Relaxed structures: C2/m AlWO4(20-1) on I-42d ZnSiAs2(101)

2 cells of AlWO4(20-1) on 2 of ZnSiAs2(101), with [010] along [010]; the film is strained by −2.1% and −2.8% in the plane and +1.3% along its normal. The learned potential PET-MAD placed the film on the substrate, for up to three pairs of terminations. DFT then relaxed up to 6 Å on each side of the interface, with the rest of the substrate held and the rest of the film rigid, and the same atoms of each slab alone.

The interface (28 Al, 40 As, 112 O, 20 Si, 28 W and 20 Zn atoms), relaxed in r2SCAN+rVV10:
248
Lattice="5.5918 0 0 0 12.2522 0 0 0 64" pbc="T T F"
As 1.811 1.494 7.322
Zn 0.092 0.059 7.838
Zn 0.426 3.081 8.555
As 1.569 5.228 8.725
As 4.024 11.009 8.813
Si 2.779 0.737 9.337
As 1.378 8.838 9.771
Si 0.317 6.821 9.858
As 4.142 2.592 10.015
Si 2.823 4.456 10.583
Si 5.558 10.576 10.601
As 1.399 0.14 11.191
As 4.135 6.328 11.228
Zn 2.725 8.251 11.807
Zn 0.024 2.031 11.874
As 1.479 3.9 12.467
As 4.254 10.025 12.488
Zn 0 5.745 13.099
Zn 2.796 11.871 13.099
As 4.194 1.502 13.783
As 1.398 7.628 13.783
Si 2.796 3.32 14.343
Si 0 9.446 14.343
As 4.123 5.171 14.964
As 1.327 11.297 14.964
Si 0 0.895 15.586
Si 2.796 7.021 15.586
As 1.398 2.713 16.146
As 4.194 8.84 16.146
Zn 0 4.596 16.83
Zn 2.796 10.722 16.83
As 4.264 0.321 17.452
As 1.468 6.447 17.452
Zn 2.796 2.171 18.074
Zn 0 8.297 18.074
As 4.194 4.054 18.759
As 1.398 10.18 18.759
Si 2.796 5.872 19.318
Si 0 11.998 19.318
As 1.327 1.597 19.94
As 4.123 7.723 19.94
Si 0 3.447 20.562
Si 2.796 9.573 20.562
As 1.398 5.266 21.121
As 4.194 11.392 21.121
Zn 2.796 1.022 21.806
Zn 0 7.148 21.806
As 4.264 2.873 22.428
As 1.468 8.999 22.428
Zn 2.796 4.723 23.05
Zn 0 10.849 23.05
As 1.398 0.48 23.734
As 4.194 6.606 23.734
Si 0 2.298 24.294
Si 2.796 8.424 24.294
As 1.327 4.149 24.915
As 4.123 10.275 24.915
Si 0 5.999 25.537
Si 2.796 12.125 25.537
As 4.194 1.691 26.096
As 1.398 7.817 26.096
Zn 2.828 3.596 26.761
Zn 5.586 9.695 26.781
As 4.284 5.445 27.428
As 1.453 11.562 27.36
Zn 5.532 1.092 28.092
Zn 2.757 7.26 28.067
As 1.324 3.039 28.639
As 4.177 9.131 28.66
Si 2.776 10.978 29.211
Si 0.028 4.912 29.324
Si 3.131 2.541 29.955
As 1.388 6.714 30.015
As 4.153 0.485 30.088
Si 0.006 8.621 30.497
As 1.157 10.648 30.869
As 4.391 4.075 31.146
Zn 3.071 6.108 31.765
Zn 2.898 9.949 32.321
As 4.425 8.103 32.462
O 2.485 5.327 33.574
O 5.243 11.198 33.63
O 2.517 11.229 33.837
O 5.259 5.235 33.855
O 1.052 0.948 34.982
O 3.893 0.95 35.03
O 1.089 3.256 34.98
O 3.851 3.253 34.988
W 1.181 5.176 35.064
W 3.757 5.171 35.085
O 1.112 7.073 35.117
Al 5.245 8.194 35.1
O 1.081 9.392 35.073
W 0.958 11.288 35.092
W 4.019 11.293 35.127
Al 2.47 2.074 35.236
O 3.795 7.06 35.195
O 3.844 9.412 35.207
Al 5.269 2.139 35.375
Al 2.453 8.259 35.483
O 5.273 5.128 36.445
O 2.46 11.336 36.465
O 2.454 5.143 36.599
O 5.302 11.341 36.629
O 2.466 2.091 37.018
O 5.275 8.222 37.012
O 5.27 2.127 37.176
O 2.459 8.262 37.245
Al 5.266 5.149 38.35
Al 2.47 11.278 38.356
O 3.859 0.248 38.49
O 1.087 0.25 38.506
W 1.195 2.114 38.531
W 3.745 2.114 38.531
O 1.085 3.977 38.484
O 3.854 3.978 38.474
O 1.056 6.369 38.486
O 3.881 6.37 38.474
W 0.94 8.24 38.533
W 3.996 8.24 38.531
O 1.059 10.108 38.489
O 3.886 10.11 38.473
Al 2.468 5.202 38.571
Al 5.271 11.329 38.6
O 5.265 2.097 39.84
O 2.47 8.223 39.84
O 2.47 2.143 40.014
O 5.266 8.269 40.014
O 5.265 5.144 40.334
O 2.469 11.271 40.334
O 2.469 5.192 40.51
O 5.265 11.318 40.51
Al 5.266 2.071 41.727
Al 2.47 8.197 41.727
O 1.093 0.918 41.825
O 3.844 0.918 41.825
O 1.052 3.304 41.842
O 3.889 3.304 41.842
W 0.952 5.174 41.834
W 3.986 5.174 41.834
O 1.048 7.044 41.825
O 3.889 7.044 41.825
O 1.093 9.43 41.842
O 3.848 9.43 41.842
W 1.19 11.3 41.834
W 3.748 11.3 41.834
Al 2.469 2.151 41.94
Al 5.265 8.277 41.94
O 2.47 5.156 43.159
O 5.265 11.283 43.159
O 5.266 5.203 43.333
O 2.47 11.329 43.333
O 5.265 2.078 43.653
O 2.469 8.204 43.653
O 2.469 2.126 43.829
O 5.265 8.252 43.829
Al 2.47 5.131 45.046
Al 5.266 11.257 45.046
O 1.048 3.978 45.144
O 3.889 3.978 45.144
O 1.093 10.104 45.144
O 3.844 10.104 45.144
O 1.052 0.238 45.161
O 3.889 0.237 45.161
W 0.952 2.107 45.153
W 3.986 2.107 45.153
O 1.093 6.363 45.161
O 3.848 6.364 45.161
W 1.19 8.233 45.153
W 3.748 8.234 45.153
Al 5.265 5.21 45.259
Al 2.469 11.337 45.259
O 2.47 2.09 46.477
O 5.265 8.216 46.477
O 5.266 2.136 46.651
O 2.47 8.262 46.651
O 2.469 5.138 46.972
O 5.265 11.264 46.972
O 5.265 5.185 47.148
O 2.469 11.311 47.148
Al 2.47 2.064 48.365
Al 5.266 8.19 48.365
O 1.048 0.911 48.463
O 3.889 0.911 48.463
O 1.093 3.297 48.48
O 3.848 3.297 48.48
W 1.19 5.167 48.472
W 3.748 5.167 48.472
O 1.093 7.037 48.463
O 3.844 7.037 48.463
O 1.052 9.424 48.48
O 3.889 9.423 48.48
W 0.952 11.293 48.472
W 3.986 11.293 48.472
Al 5.265 2.144 48.578
Al 2.469 8.27 48.578
O 5.265 5.149 49.797
O 2.47 11.276 49.797
O 2.47 5.196 49.971
O 5.266 11.322 49.971
O 2.469 2.071 50.291
O 5.265 8.197 50.291
O 5.265 2.119 50.467
O 2.469 8.245 50.467
Al 5.264 5.122 51.721
Al 2.469 11.248 51.721
W 1.195 2.098 51.767
W 3.745 2.098 51.767
O 1.097 3.974 51.839
O 3.84 3.973 51.84
W 0.949 8.224 51.767
W 3.991 8.225 51.767
O 1.044 10.099 51.84
O 3.893 10.1 51.839
O 1.104 0.224 51.863
O 3.835 0.224 51.865
O 1.039 6.351 51.865
O 3.9 6.35 51.863
Al 2.469 5.2 51.958
Al 5.265 11.326 51.958
O 5.266 2.085 53.105
O 2.47 8.211 53.105
O 2.468 2.137 53.27
O 5.264 8.263 53.27
O 5.264 5.119 53.783
O 2.468 11.245 53.783
O 2.47 5.16 53.9
O 5.265 11.286 53.9
Al 5.265 2.046 54.878
Al 2.469 8.172 54.878
Al 2.469 2.112 55.037
Al 5.265 8.238 55.037
O 3.854 0.936 55.249
O 1.058 7.062 55.249
O 1.083 0.934 55.252
O 1.036 3.218 55.295
O 3.902 3.22 55.296
W 0.98 5.139 55.279
W 3.963 5.138 55.275
O 3.879 7.06 55.252
O 1.106 9.346 55.296
O 3.832 9.344 55.295
W 1.167 11.264 55.275
W 3.776 11.265 55.279
O 2.469 5.111 56.462
O 5.265 11.237 56.462
O 5.267 5.227 56.683
O 2.471 11.353 56.683

The strained slab of C2/m AlWO4(20-1) alone (28 Al, 112 O and 28 W atoms), relaxed in r2SCAN+rVV10:
168
Lattice="5.5918 0 0 0 12.2522 0 0 0 38.4" pbc="T T F"
O 2.473 4.895 7.687
O 5.269 11.021 7.687
O 5.269 5.33 7.88
O 2.473 11.456 7.88
O 1.038 1.042 9.04
O 3.907 1.042 9.04
O 1.112 7.168 9.04
O 3.834 7.168 9.04
W 1.188 5.261 9.081
W 3.758 5.262 9.081
W 0.962 11.388 9.081
W 3.984 11.387 9.081
O 1.071 3.332 9.178
O 3.874 3.332 9.178
O 1.078 9.458 9.178
O 3.867 9.458 9.178
Al 2.473 2.168 9.294
Al 5.269 8.294 9.294
Al 5.269 2.216 9.475
Al 2.473 8.342 9.475
O 5.269 5.211 10.482
O 2.473 11.337 10.482
O 2.473 5.222 10.614
O 5.269 11.348 10.614
O 2.473 2.064 11.084
O 5.269 8.19 11.084
O 5.269 2.107 11.266
O 2.473 8.232 11.266
Al 5.269 5.149 12.356
Al 2.473 11.275 12.356
O 1.087 0.241 12.543
O 3.858 0.241 12.543
O 1.089 3.972 12.505
O 3.856 3.973 12.505
O 1.062 6.367 12.543
O 3.883 6.367 12.543
O 1.06 10.099 12.505
O 3.885 10.098 12.505
W 1.196 2.106 12.585
W 3.749 2.107 12.585
Al 2.472 5.195 12.596
W 0.954 8.233 12.585
W 3.992 8.232 12.585
Al 5.268 11.321 12.596
O 5.268 2.092 13.886
O 2.473 8.219 13.886
O 2.473 2.139 14.06
O 5.269 8.265 14.06
O 5.268 5.14 14.381
O 2.472 11.266 14.381
O 2.473 5.188 14.557
O 5.268 11.314 14.557
Al 5.269 2.067 15.774
Al 2.473 8.193 15.774
O 1.096 0.914 15.872
O 3.847 0.914 15.872
O 1.056 3.3 15.889
O 3.892 3.299 15.889
W 0.955 5.17 15.881
W 3.99 5.169 15.881
O 1.051 7.04 15.872
O 3.892 7.04 15.872
O 1.096 9.425 15.889
O 3.851 9.426 15.889
W 1.194 11.295 15.881
W 3.751 11.296 15.881
Al 2.472 2.147 15.987
Al 5.268 8.273 15.987
O 2.473 5.152 17.206
O 5.268 11.278 17.206
O 5.269 5.198 17.38
O 2.473 11.324 17.38
O 5.268 2.074 17.7
O 2.472 8.2 17.7
O 2.473 2.121 17.875
O 5.268 8.247 17.875
Al 2.473 5.126 19.093
Al 5.269 11.252 19.093
O 1.056 0.234 19.208
O 3.892 0.233 19.208
W 0.955 2.103 19.2
W 3.99 2.103 19.2
O 1.051 3.974 19.191
O 3.892 3.974 19.191
O 1.096 6.359 19.208
O 3.851 6.36 19.208
W 1.194 8.229 19.2
W 3.751 8.229 19.2
O 1.096 10.1 19.191
O 3.847 10.1 19.191
Al 5.268 5.206 19.306
Al 2.472 11.332 19.306
O 2.473 2.086 20.524
O 5.268 8.212 20.524
O 5.269 2.132 20.698
O 2.473 8.258 20.698
O 2.472 5.133 21.019
O 5.268 11.259 21.019
O 5.268 5.181 21.194
O 2.473 11.307 21.194
Al 2.473 2.06 22.412
Al 5.269 8.186 22.412
O 1.051 0.907 22.51
O 3.892 0.907 22.51
O 1.096 3.293 22.527
O 3.851 3.293 22.527
W 1.194 5.162 22.518
W 3.751 5.163 22.519
O 1.096 7.033 22.51
O 3.847 7.033 22.51
O 1.056 9.419 22.527
O 3.892 9.419 22.527
W 0.955 11.289 22.519
W 3.99 11.289 22.518
Al 5.268 2.14 22.625
Al 2.472 8.266 22.625
O 5.268 5.145 23.843
O 2.473 11.271 23.843
O 2.473 5.191 24.017
O 5.269 11.318 24.017
O 2.472 2.067 24.338
O 5.268 8.193 24.338
O 5.268 2.114 24.513
O 2.473 8.241 24.513
W 1.198 2.094 25.814
W 3.748 2.094 25.813
Al 5.268 5.117 25.768
W 0.952 8.22 25.813
W 3.994 8.22 25.814
Al 2.472 11.243 25.768
O 1.107 0.22 25.91
O 3.838 0.22 25.912
O 1.1 3.97 25.886
O 3.843 3.969 25.887
O 1.042 6.346 25.912
O 3.903 6.346 25.91
O 1.047 10.095 25.887
O 3.896 10.096 25.886
Al 2.472 5.196 26.005
Al 5.268 11.322 26.005
O 5.269 2.08 27.152
O 2.474 8.207 27.152
O 2.471 2.133 27.317
O 5.267 8.259 27.317
O 5.267 5.115 27.83
O 2.471 11.241 27.83
O 2.473 5.155 27.947
O 5.269 11.281 27.947
Al 5.268 2.042 28.925
Al 2.472 8.168 28.925
Al 2.472 2.107 29.084
Al 5.268 8.233 29.084
O 1.087 0.93 29.299
O 3.857 0.932 29.296
O 1.039 3.214 29.342
O 3.905 3.216 29.343
W 0.983 5.134 29.326
W 3.966 5.134 29.322
O 1.061 7.058 29.296
O 3.882 7.056 29.299
O 1.109 9.342 29.343
O 3.835 9.34 29.342
W 1.171 11.26 29.322
W 3.779 11.261 29.326
O 2.472 5.106 30.509
O 5.268 11.233 30.509
O 5.27 5.223 30.73
O 2.474 11.349 30.73
